Relaxed surfaces of AlZn2SiPSe4 (C2221)

Miller indices refer to the conventional cell with roughly a = 5.5 Å, b = 27.6 Å, c = 5.3 Å. A slab's termination, or an adsorbate's site, needn't be the most stable one. Unless it was free, the lattice is the bulk crystal's, which may come from another functional.

A (010) slab (4 Al, 4 P, 16 Se, 4 Si and 8 Zn atoms), relaxed in r2SCAN with the first 14 atoms held:
36
Lattice="5.5301 0 0 0 10.6145 0 0 0 27.7586" pbc="T T F"
Zn 2.765 1.327 12.306
Si 0 3.98 12.286
Zn 2.765 6.634 12.306
Si 0 9.288 12.286
Se 1.407 2.853 13.713
Se 4.123 5.107 13.713
Se 1.407 8.161 13.713
Se 4.123 10.415 13.713
Zn 0 1.327 15.039
Zn 0 6.634 15.039
Se 4.066 2.705 16.462
Se 1.464 5.256 16.462
Se 4.066 8.012 16.462
Se 1.464 10.564 16.462
Zn 0 9.288 8.184
Se 4.012 0.354 8.275
Se 1.343 2.491 8.251
Se 4.188 5.47 8.251
Se 1.518 7.607 8.275
Zn 2.765 3.98 9.61
Si 0.038 1.464 9.718
Si 5.492 6.497 9.718
Zn 2.765 9.288 9.742
P 1.276 0.01 10.982
P 4.195 2.687 11.014
P 1.336 5.274 11.014
P 4.254 7.951 10.982
Al 0 3.98 17.838
Al 2.857 1.165 17.932
Al 2.673 6.796 17.932
Al 0 9.288 17.984
Se 1.164 2.426 19.372
Se 4.366 5.535 19.372
Se 1.35 7.966 19.428
Se 4.181 10.609 19.428
Zn 2.765 3.98 19.643

A (170) slab (8 Al, 8 P, 32 Se, 8 Si and 16 Zn atoms), relaxed in r2SCAN:
72
Lattice="5.3073 0 0 0 23.7821 0 0 0 26.3533" pbc="T T F"
Se 2.857 10.337 6.941
Se 5.196 20.344 7.108
Se 0.316 16.423 7.206
Se 2.868 2.725 7.368
P 2.522 6.645 7.522
Si 3.621 8.502 7.824
Al 0.98 18.485 7.926
Zn 3.718 4.704 8.168
Se 5.119 12.723 8.503
Zn 1.133 14.792 8.629
Zn 3.725 1.104 8.725
Se 2.585 22.691 8.681
Zn 1.312 10.771 8.846
P 0.047 8.778 9.148
Al 3.998 20.765 9.081
Si 1.355 6.924 9.42
Se 2.744 18.682 9.515
Se 0.261 4.939 9.747
Se 2.945 14.997 10.201
Se 0.129 1.258 10.43
Si 3.996 12.962 10.504
Al 1.347 22.978 10.712
P 2.653 11.161 10.771
Zn 3.968 9.216 11.051
Se 5.245 21.086 11.159
Se 2.498 7.263 11.408
Zn 1.37 19.12 11.501
Zn 4.063 5.355 11.667
Se 5.167 17.172 11.794
Se 2.66 3.353 11.943
Zn 1.38 15.246 12.143
P 0.04 13.301 12.299
Al 4.055 1.443 12.392
Si 1.353 11.48 12.597
Se 2.751 23.209 12.668
Se 0.232 9.5 12.931
Se 2.885 19.449 13.422
Se 0.097 5.74 13.685
Si 4.006 17.469 13.757
Al 1.401 3.724 13.961
P 2.693 15.648 14.054
Zn 4.034 13.703 14.211
Se 0.006 1.814 14.411
Se 2.514 11.778 14.559
Zn 1.41 23.594 14.686
Zn 4.024 9.83 14.853
Se 5.151 21.686 14.946
Se 2.591 7.863 15.194
Zn 1.315 19.733 15.302
Al 4.001 5.971 15.641
P 5.306 17.788 15.582
Si 1.342 15.987 15.849
Se 2.782 3.909 15.923
Se 0.291 13.952 16.152
Se 2.914 0.228 16.607
Se 0.09 10.267 16.838
Si 4.009 22.026 16.933
P 2.7 20.171 17.205
Al 1.344 8.184 17.273
Zn 3.965 18.178 17.507
Zn 1.071 4.064 17.628
Se 5.239 6.259 17.672
Zn 3.787 14.157 17.724
Se 2.465 16.226 17.851
Zn 1.064 0.463 18.185
Al 3.633 10.464 18.427
Si 0.968 20.447 18.529
P 5.175 22.304 18.831
Se 0.214 2.442 18.986
Se 2.97 12.526 19.147
Se 2.542 8.605 19.246
Se 0.203 18.612 19.412

A (010) slab (4 Al, 4 P, 16 Se, 4 Si and 8 Zn atoms), relaxed in r2SCAN with the first 14 atoms held:
36
Lattice="7.6648 0 0 0.3151 7.6583 0 0 0 26.4328" pbc="T T F"
Zn 1.076 2.872 10.98
Si 4.909 2.872 10.96
Si 1.234 6.701 10.96
Zn 5.066 6.701 10.98
Se 3.113 2.711 12.387
Se 6.704 3.033 12.387
Se 7.103 6.54 12.387
Se 3.029 6.862 12.387
Zn 6.746 0.957 13.713
Zn 3.071 4.786 13.713
Se 4.736 0.938 15.136
Se 1.092 0.977 15.136
Se 1.061 4.767 15.136
Se 5.082 4.806 15.136
Se 6.865 2.602 6.879
Se 2.954 3.142 6.878
Se 3.859 6.672 7.055
Se 6.275 6.729 7.055
Si 6.585 1.023 8.399
Zn 2.871 1.218 8.353
Zn 6.946 4.524 8.355
Si 3.233 4.72 8.399
P 0.872 0.861 9.594
P 1.281 4.883 9.594
P 4.781 1.031 9.732
P 5.036 4.713 9.732
Al 1.241 2.851 16.608
Al 4.772 2.867 16.571
Al 1.373 6.705 16.568
Al 4.902 6.723 16.61
Se 6.83 2.593 18.015
Se 6.979 6.98 18.012
Se 3.021 2.864 18.117
Se 3.123 6.71 18.118
Zn 6.896 4.787 18.411
Zn 4.464 0.896 20.817

A (110) slab (4 Al, 4 P, 16 Se, 4 Si and 8 Zn atoms), relaxed in r2SCAN:
36
Lattice="5.3073 0 0 0 14.0926 0 0 0 25.296" pbc="T T F"
Se 2.678 6.218 7.318
Se 4.946 3.466 7.948
Zn 1.325 1.938 8.019
P 2.896 0.543 8.67
Zn 1.383 5.072 8.978
Al 3.607 7.466 8.971
Se 0.245 12.313 9.004
Se 2.59 9.522 9.545
Si 3.95 2.238 9.732
Si 1.392 13.818 10.198
Se 0.034 6.67 10.347
Zn 4.062 11.312 10.627
Se 2.81 3.961 10.735
P 0.074 1.314 11.227
Al 1.312 8.481 11.319
Se 2.505 12.746 11.905
Zn 1.333 2.902 12.422
Se 0.011 10.122 12.437
Zn 3.987 0.354 12.874
Se 2.665 7.226 12.859
Se 5.159 4.602 13.391
Al 3.966 8.866 13.977
P 2.728 1.942 14.069
Se 0.156 13.387 14.561
Zn 1.408 6.035 14.669
Se 2.688 10.677 14.949
Si 4.045 3.53 15.098
Si 1.296 1.017 15.564
Se 5.243 7.826 15.751
Se 2.898 5.035 16.292
Al 0.953 9.882 16.325
Zn 4.037 12.276 16.318
P 0.243 2.712 16.626
Zn 3.978 1.317 17.277
Se 2.292 13.882 17.348
Se 0.025 11.13 17.978

A (150) slab (6 Al, 6 P, 24 Se, 6 Si and 12 Zn atoms), relaxed in r2SCAN:
54
Lattice="5.3073 0 0 0 19.5472 0 0 0 23.8559" pbc="T T F"
Se 0.343 8.731 6.313
P 5.306 0.959 6.692
Se 5.19 12.592 6.898
Se 0.149 16.808 6.908
Se 5.094 4.86 7.047
Al 0.995 10.638 7.397
Zn 1.08 2.79 7.473
Zn 1.128 6.894 7.471
Si 0.972 18.748 7.478
Zn 4.116 1.063 8.764
Se 2.566 14.611 8.83
Al 4.01 12.681 8.929
Zn 4.02 16.569 8.874
Se 2.739 10.569 9.016
Se 2.611 18.658 9.012
P 2.737 2.986 9.068
Si 3.996 4.847 9.072
Se 2.928 6.886 9.075
Se 0.236 1.024 10.861
Si 1.383 2.992 10.897
P 0.079 4.859 10.87
Al 1.353 14.668 10.915
Se 5.182 8.742 10.976
Se 5.254 12.71 11.027
Se 0.059 16.702 10.952
Zn 1.4 6.807 11.052
Zn 1.378 10.72 11.055
Zn 4.032 1.014 12.8
Zn 4.054 4.927 12.804
Se 2.601 18.572 12.828
Se 2.529 2.992 12.88
Se 2.713 14.579 12.904
Al 4.006 16.613 12.941
P 2.733 6.875 12.986
Si 4.036 8.742 12.959
Se 2.89 10.71 12.995
Se 0.086 1.165 14.84
Se 0.274 4.848 14.781
Si 1.343 6.887 14.783
P 0.083 8.748 14.788
Se 5.265 12.623 14.844
Al 1.356 18.601 14.927
Zn 1.367 14.712 14.981
Se 5.22 16.67 15.026
Zn 1.463 10.671 15.092
Zn 3.782 4.84 16.385
Zn 3.734 8.944 16.383
Si 3.626 12.533 16.378
Al 3.649 1.096 16.459
Se 2.44 6.874 16.808
Se 2.803 14.473 16.948
Se 2.536 18.689 16.957
P 2.652 10.775 17.163
Se 2.997 3.003 17.543
